Relaxed structures: ScV4Al8

One point defect at a time was put into ScV4Al8: Al vacancy (12-fold site); V vacancy; Sc-on-V antisite. The perfect cell has 26 atoms. Its lattice was held, and the atoms relaxed.

ScV4Al8 (I4/mmm), relaxed in r2SCAN:
{"group": "I4/mmm", "cell": {"a": 8.96, "c": 5.206}, "sites": [["Al", "8i", 0, 0.3236, 0], ["Al", "8j", 0, 0.2281, 0.5], ["Sc", "2a", 0, 0, 0], ["V", "8f", 0.25, 0.25, 0.25]]}

ScV4Al8 (I4/mmm), relaxed in PBEsol:
{"group": "I4/mmm", "cell": {"a": 8.921, "c": 5.189}, "sites": [["Al", "8i", 0, 0.3235, 0], ["Al", "8j", 0, 0.226, 0.5], ["Sc", "2a", 0, 0, 0], ["V", "8f", 0.25, 0.25, 0.25]]}

ScV4Al8 (I4/mmm), relaxed in r2SCAN+rVV10:
{"group": "I4/mmm", "cell": {"a": 8.943, "c": 5.197}, "sites": [["Al", "8i", 0, 0.3243, 0], ["Al", "8j", 0, 0.2275, 0.5], ["Sc", "2a", 0, 0, 0], ["V", "8f", 0.25, 0.25, 0.25]]}

A neutral Al vacancy (12-fold site) in ScV4Al8 (I4/mmm), 26-atom cell, relaxed in r2SCAN:
25
Lattice="-4.4798 4.4798 -2.6032 -4.4798 -4.4798 -2.6032 -4.4798 -4.4798 7.8095" pbc="T T T"
Al -8.959 -2.051 -2.614
Al -6.948 0 -2.638
V -11.177 -2.235 -1.28
V -6.708 -2.246 -1.325
V -6.708 2.246 -1.325
Al -6.495 -4.48 -0.002
Al -8.934 -2.891 0.015
Al -4.479 -2.428 -0.011
Al -6.084 0 -0.008
Al -2.965 0 0.048
Sc -0.052 0 -0.028
V -6.697 -2.245 1.323
Al -10.569 -4.48 2.613
Al -7.454 -4.48 2.556
Sc -4.518 -4.48 2.621
Al -8.934 -2.029 2.616
Al -4.455 -1.589 2.619
Al -6.882 0 2.641
V -6.696 -6.62 3.91
V -6.696 -2.339 3.91
Al -8.965 -6.01 5.191
Al -8.965 -2.949 5.191
Al -4.454 -2.451 5.219
V -6.707 -6.621 6.507
V -6.707 -2.338 6.507

A neutral Al vacancy (12-fold site) in ScV4Al8 (I4/mmm), 26-atom cell, relaxed in PBEsol:
25
Lattice="-4.4603 4.4603 -2.5946 -4.4603 -4.4603 -2.5946 -4.4603 -4.4603 7.7837" pbc="T T T"
Al -8.922 -2.024 -2.608
Al -6.939 0 -2.636
V -11.124 -2.224 -1.266
V -6.676 -2.238 -1.331
V -6.676 2.238 -1.331
Al -6.444 -4.46 -0.002
Al -8.887 -2.878 0.02
Al -4.462 -2.436 -0.014
Al -6.062 0 -0.011
Al -2.964 0 0.043
Sc -0.061 0 -0.025
V -6.664 -2.236 1.329
Al -10.525 -4.46 2.608
Al -7.433 -4.46 2.552
Sc -4.505 -4.46 2.61
Al -8.893 -1.977 2.61
Al -4.426 -1.583 2.615
Al -6.853 0 2.639
V -6.663 -6.589 3.901
V -6.663 -2.331 3.901
Al -8.923 -5.98 5.169
Al -8.923 -2.941 5.169
Al -4.432 -2.483 5.204
V -6.677 -6.591 6.482
V -6.677 -2.33 6.482

A neutral Al vacancy (12-fold site) in ScV4Al8 (I4/mmm), 26-atom cell, relaxed in r2SCAN+rVV10:
25
Lattice="-4.4716 4.4716 -2.5983 -4.4716 -4.4716 -2.5983 -4.4716 -4.4716 7.7948" pbc="T T T"
Al -8.942 -2.043 -2.609
Al -6.941 0 -2.635
V -11.156 -2.231 -1.277
V -6.696 -2.242 -1.322
V -6.696 2.242 -1.322
Al -6.477 -4.472 -0.002
Al -8.917 -2.893 0.017
Al -4.471 -2.428 -0.011
Al -6.066 0 -0.009
Al -2.965 0 0.049
Sc -0.05 0 -0.026
V -6.685 -2.24 1.321
Al -7.448 -4.472 2.55
Al -10.541 -4.472 2.609
Sc -4.508 -4.472 2.614
Al -8.917 -2.014 2.611
Al -4.446 -1.578 2.615
Al -6.872 0 2.637
V -6.684 -6.606 3.904
V -6.684 -2.337 3.904
Al -8.95 -5.992 5.18
Al -8.95 -2.951 5.18
Al -4.446 -2.457 5.209
V -6.696 -6.606 6.492
V -6.696 -2.337 6.492

A neutral V vacancy in ScV4Al8 (I4/mmm), 26-atom cell, relaxed in r2SCAN:
25
Lattice="-4.4798 4.4798 -2.6032 -4.4798 -4.4798 -2.6032 -4.4798 -4.4798 7.8095" pbc="T T T"
Al -8.928 -2.021 -2.575
Al -6.896 0.065 -2.622
Al -4.512 1.511 -2.543
V -6.634 -2.247 -1.297
V -2.24 2.24 -1.302
Al -6.487 -4.468 0.019
Al -8.929 -2.92 -0.002
Al -4.39 -2.421 -0.023
Al -6.006 -0.017 -0.005
Al -2.928 -0.021 0.042
Sc 0 0 0
V -11.196 -2.238 1.22
V -6.72 -2.24 1.302
V -2.243 -2.242 1.383
Al -10.511 -4.458 2.561
Al -7.434 -4.463 2.608
Sc -4.48 -4.48 2.603
Al -9.049 -2.059 2.626
Al -4.51 -1.56 2.605
Al -6.952 -0.012 2.584
V -6.806 -2.233 3.9
V -2.24 -2.24 3.905
Al -8.927 -5.991 5.147
Al -6.543 -4.545 5.226
Al -4.511 -2.459 5.178

A neutral V vacancy in ScV4Al8 (I4/mmm), 26-atom cell, relaxed in PBEsol:
25
Lattice="-4.4603 4.4603 -2.5946 -4.4603 -4.4603 -2.5946 -4.4603 -4.4603 7.7837" pbc="T T T"
Al -8.887 -1.994 -2.565
Al -6.88 0.064 -2.617
Al -4.5 1.518 -2.544
V -6.603 -2.241 -1.295
V -2.23 2.23 -1.297
V -6.694 2.225 -1.207
Al -6.435 -4.448 0.02
Al -8.889 -2.908 -0.002
Al -4.369 -2.428 -0.026
Al -5.983 -0.019 -0.002
Al -2.91 -0.029 0.037
Sc 0 0 0
V -6.69 -2.23 1.297
Sc -4.46 -4.46 2.595
Al -10.471 -4.431 2.558
Al -7.397 -4.441 2.596
Al -9.012 -2.032 2.621
Al -4.492 -1.553 2.597
Al -6.946 -0.012 2.575
V -6.687 -6.685 3.802
V -6.778 -2.22 3.89
V -2.23 -2.23 3.892
Al -8.881 -5.978 5.138
Al -6.501 -4.524 5.211
Al -4.494 -2.466 5.159

A neutral V vacancy in ScV4Al8 (I4/mmm), 26-atom cell, relaxed in r2SCAN+rVV10:
25
Lattice="-4.4716 4.4716 -2.5983 -4.4716 -4.4716 -2.5983 -4.4716 -4.4716 7.7948" pbc="T T T"
Al -8.912 -2.012 -2.569
Al -6.888 0.065 -2.619
Al -4.504 1.505 -2.54
V -6.622 -2.243 -1.295
V -2.236 2.236 -1.299
Al -6.47 -4.459 0.019
Al -8.913 -2.92 -0.002
Al -4.382 -2.42 -0.025
Al -5.99 -0.016 -0.005
Al -2.927 -0.021 0.041
Sc 0 0 0
V -11.176 -2.234 1.219
V -6.707 -2.236 1.299
V -2.239 -2.238 1.379
Al -10.487 -4.45 2.558
Al -7.425 -4.455 2.604
Sc -4.472 -4.472 2.598
Al -9.033 -2.051 2.623
Al -4.502 -1.551 2.6
Al -6.945 -0.012 2.579
V -6.792 -2.228 3.893
V -2.236 -2.236 3.897
Al -8.911 -5.976 5.138
Al -6.527 -4.537 5.218
Al -4.503 -2.459 5.168

A neutral Sc-on-V antisite in ScV4Al8 (I4/mmm), 26-atom cell, spin-polarized, relaxed in r2SCAN (doubtful):
26
Lattice="-4.4798 4.4798 -2.6032 -4.4798 -4.4798 -2.6032 -4.4798 -4.4798 7.8095" pbc="T T T"
Al -8.927 -1.994 -2.562
Al -6.95 -0.054 -2.514
Al -4.427 1.478 -2.504
V -6.663 -2.25 -1.277
Sc -2.24 -2.24 -1.302
V -2.24 2.24 -1.302
V -6.722 2.232 -1.219
Al -6.468 -4.463 0.029
Al -8.913 -2.964 -0.034
Al -5.962 -0.031 0.034
Sc 0 0 0
Al -4.513 -2.476 0.103
Al -3 0.068 0.09
V -6.72 -2.24 1.302
Al -10.439 -4.548 2.514
Al -8.926 -2.004 2.5
Sc -4.48 -4.48 2.603
Al -7.477 -4.449 2.569
Al -4.526 -1.516 2.637
Al -6.971 -0.017 2.574
V -6.718 -6.712 3.822
V -6.777 -2.229 3.88
V -2.24 -2.24 3.905
Al -9.012 -5.958 5.108
Al -6.49 -4.426 5.117
Al -4.512 -2.486 5.165

A neutral Sc-on-V antisite in ScV4Al8 (I4/mmm), 26-atom cell, spin-polarized, relaxed in PBEsol:
26
Lattice="-4.4603 4.4603 -2.5946 -4.4603 -4.4603 -2.5946 -4.4603 -4.4603 7.7837" pbc="T T T"
Al -8.888 -1.99 -2.555
Al -6.91 -0.051 -2.508
Al -4.411 1.51 -2.483
V -6.627 -2.247 -1.272
Sc -2.23 -2.23 -1.297
V -2.23 2.23 -1.297
V -6.701 2.211 -1.196
Al -6.443 -4.452 0.028
Al -8.881 -2.916 -0.037
Al -5.989 -0.029 0.032
Sc 0 0 0
Al -4.486 -2.462 0.105
Al -2.928 0.061 0.093
V -6.69 -2.23 1.297
Al -10.453 -4.521 2.502
Al -8.895 -1.998 2.49
Sc -4.46 -4.46 2.595
Al -7.392 -4.431 2.562
Al -4.5 -1.544 2.632
Al -6.938 -0.008 2.566
V -6.68 -6.671 3.79
V -6.754 -2.213 3.866
V -2.23 -2.23 3.892
Al -8.97 -5.97 5.078
Al -6.471 -4.41 5.102
Al -4.493 -2.47 5.149

A neutral Sc-on-V antisite in ScV4Al8 (I4/mmm), 26-atom cell, spin-polarized, relaxed in r2SCAN+rVV10 (doubtful):
26
Lattice="-4.4716 4.4716 -2.5983 -4.4716 -4.4716 -2.5983 -4.4716 -4.4716 7.7948" pbc="T T T"
Al -8.912 -1.988 -2.557
Al -6.943 -0.053 -2.51
Al -4.419 1.472 -2.5
V -6.65 -2.246 -1.274
Sc -2.236 -2.236 -1.299
V -2.236 2.236 -1.299
V -6.709 2.228 -1.217
Al -6.451 -4.456 0.029
Al -8.898 -2.962 -0.034
Al -5.949 -0.03 0.034
Sc 0 0 0
Al -4.504 -2.475 0.103
Al -2.997 0.067 0.089
V -6.707 -2.236 1.299
Al -10.418 -4.539 2.509
Al -8.91 -1.997 2.496
Sc -4.472 -4.472 2.598
Al -7.465 -4.441 2.564
Al -4.516 -1.509 2.632
Al -6.963 -0.015 2.569
V -6.705 -6.699 3.816
V -6.765 -2.225 3.873
V -2.236 -2.236 3.897
Al -8.996 -5.944 5.098
Al -6.472 -4.419 5.108
Al -4.503 -2.484 5.155
